Crystal record: Ba4Zn3CdO4S4 (Cm)

This crystal was built from BaCdOS (P63mc; itself a constructed crystal) by replacing 75% of the Cd by Zn in an ordered pattern.

Method
Quantum ESPRESSO relaxed the cell in PBEsol, with GBRV 1.5 ultrasoft PBEsol pseudopotentials, cutoffs of 45 Ry for the orbitals and 360 Ry for the density, and Gaussian smearing of 0.02 eV. That geometry also served for G0W0@PBEsol (VASP).

Computing times, on virtual CPUs of a shared Intel Xeon server
Method | k-points | One run
PBEsol (Quantum ESPRESSO) | 6×6×6 | 10 min on 16 CPUs
r2SCAN (VASP) | 6×6×6 | not given
G0W0@PBEsol (VASP) | 3×3×3 | not given
evGW@r2SCAN (VASP) | 2×2×2 | not given
One run is the wall time to compute the 16-atom cell from scratch, at fixed geometry with those k-points, plus any analysis of its bands, orbitals and charges, which differs between methods.

The G0W0@PBEsol gap is rough, as its basis and k-mesh aren't fully converged. The formation energy's elemental references include the S8 molecule.

Properties
Method | Band gap (eV) | Formation energy (eV/atom) | Volume per atom (Å³)
PBEsol | 2.16 | −1.776 | 21.57
G0W0@PBEsol | 3.37 | n/a | n/a

In PBEsol the gap is direct in this ordered cell; the valence edge is mainly S p and O p. evGW@r2SCAN tends to overestimate gaps. The self-consistent evGW@r2SCAN in the program VASP gives a band gap of 3.95 eV.

Stability
At 0 K, the machine-learned potential SevenNet-0+D3(BJ) finds no imaginary vibration in a supercell of 32 atoms.

Structure
data_Ba4Zn3CdO4S4
_symmetry_space_group_name_H-M 'Cm'
_symmetry_Int_Tables_number 8
_cell_length_a 25.031
_cell_length_b 4.072
_cell_length_c 7.056
_cell_angle_alpha 90
_cell_angle_beta 106.37
_cell_angle_gamma 90
loop_
_atom_site_label
_atom_site_fract_x
_atom_site_fract_y
_atom_site_fract_z
O1 0.0301 0 0.0305
O2 0.5372 0 0.5365
O3 0.2871 0 0.2845
O4 0.7887 0 0.7919
S1 0.1501 0 0.8008
S2 0.6541 0 0.3383
S3 0.8973 0 0.2323
S4 0.3977 0 0.7295
Cd1 0.1185 0 0.1184
Zn1 0.6158 0 0.6136
Zn2 0.3657 0 0.3655
Zn3 0.8671 0 0.8674
Ba1 0.9994 0 0.6633
Ba2 0.4965 0 0.166
Ba3 0.7508 0 0.0829
Ba4 0.2537 0 0.5884